Relaxed structures from a DFT study of gaseous MoCl2(NCMe); name: (acetonitrile)dichloromolybdenum

They can include metastable forms and fragments. An ion may have rearranged or come apart. Learned potentials proposed many of the starting structures.

The neutral form of MoCl2(NCMe) (2 C, 2 Cl, 3 H, 1 Mo and 1 N atoms, triplet), relaxed in ωB97X-D3(BJ):
9
pbc="F F F"
Mo 0.229 -1.755 -0.223
Cl 2.182 -2.22 -1.251
Cl -1.704 -2.794 -0.744
C -0.209 1.555 0.17
C 0.032 0.112 0.392
N 0.273 -0.64 1.372
H -1.16 1.688 -0.35
H -0.217 2.103 1.114
H 0.575 1.95 -0.48

The cation of MoCl2(NCMe) (2 C, 2 Cl, 3 H, 1 Mo and 1 N atoms, charge +1, quartet), relaxed in ωB97X-D3(BJ):
9
pbc="F F F"
Mo 0.477 -2.468 0.521
Cl 2.499 -3.203 0.076
Cl -1.201 -3.857 0.246
C -0.387 2.068 -0.226
C -0.115 0.669 0.028
N 0.097 -0.441 0.228
H -1.438 2.177 -0.508
H -0.183 2.644 0.678
H 0.252 2.411 -1.043

The anion of MoCl2(NCMe) (2 C, 2 Cl, 3 H, 1 Mo and 1 N atoms, charge -1, quartet), relaxed in ωB97X-D3(BJ):
9
pbc="F F F"
Mo 0.205 -1.687 -0.238
Cl 1.992 -2.803 -1.378
Cl -1.425 -3.287 -0.966
C -0.21 1.722 0.251
C 0.006 0.246 0.354
N 0.228 -0.479 1.361
H -1.17 1.921 -0.234
H -0.191 2.206 1.233
H 0.564 2.161 -0.385
